Relaxed surfaces of Ti3SnC (Pm-3m)

Miller indices refer to the conventional cell with roughly a = 4.2 Å. A slab's termination, or an adsorbate's site, needn't be the most stable one. Unless it was free, the lattice is the bulk crystal's, which may come from another functional.

A (100) slab (4 C, 4 Sn and 12 Ti atoms, net moment 1 μB), relaxed in r2SCAN with the first 10 atoms held:
20
Lattice="4.2473 0 0 0 4.2473 0 0 0 29.4209" pbc="T T F"
Sn 0 0 6.083
Ti 2.124 2.124 6.202
C 2.124 2.124 8.189
Ti 2.124 0 8.287
Ti 0 2.124 8.287
Sn 0 0 10.306
Ti 2.124 2.124 10.306
Ti 2.124 0 12.409
Ti 0 2.124 12.409
C 2.124 2.124 12.409
Sn 0 0 14.518
Ti 2.124 2.124 14.516
Ti 2.124 0 16.613
Ti 0 2.124 16.613
C 2.124 2.124 16.627
Sn 0 0 18.722
Ti 2.124 2.124 18.718
Ti 2.124 0 20.667
Ti 0 2.124 20.667
C 2.124 2.124 20.97

A (100) slab with H added as an adsorbate (8 C, 1 H, 8 Sn and 24 Ti atoms, net moment 2 μB), relaxed in r2SCAN with the first 20 atoms held:
41
Lattice="4.2473 4.2473 0 -4.2473 4.2473 0 0 0 29.4209" pbc="T T F"
Sn 0 0 6.083
Sn 0 4.247 6.083
Ti -2.124 2.124 6.202
Ti 2.124 2.124 6.202
C -2.124 2.124 8.189
C 2.124 2.124 8.189
Ti 0 2.124 8.287
Ti -2.124 4.247 8.287
Ti 2.124 4.247 8.287
Ti 0 6.371 8.287
Sn 0 0 10.306
Ti -2.124 2.124 10.306
Ti 2.124 2.124 10.306
Sn 0 4.247 10.306
C -2.124 2.124 12.409
Ti 0 2.124 12.409
C 2.124 2.124 12.409
Ti -2.124 4.247 12.409
Ti 2.124 4.247 12.409
Ti 0 6.371 12.409
Sn 0 0 14.515
Ti -2.124 2.124 14.516
Ti 2.124 2.124 14.516
Sn 0 4.247 14.511
C -2.124 2.124 16.628
Ti 0 2.135 16.606
C 2.124 2.124 16.628
Ti -2.113 4.247 16.606
Ti 2.113 4.247 16.606
Ti 0 6.36 16.606
Sn 0 0 18.627
Ti -2.124 2.124 18.726
Ti 2.124 2.124 18.726
Sn 0 4.247 18.745
Ti 0 2.081 20.66
Ti -2.167 4.247 20.66
Ti 2.167 4.247 20.66
Ti 0 6.414 20.66
C -2.124 2.124 20.974
C 2.124 2.124 20.974
H 0 0 21.395
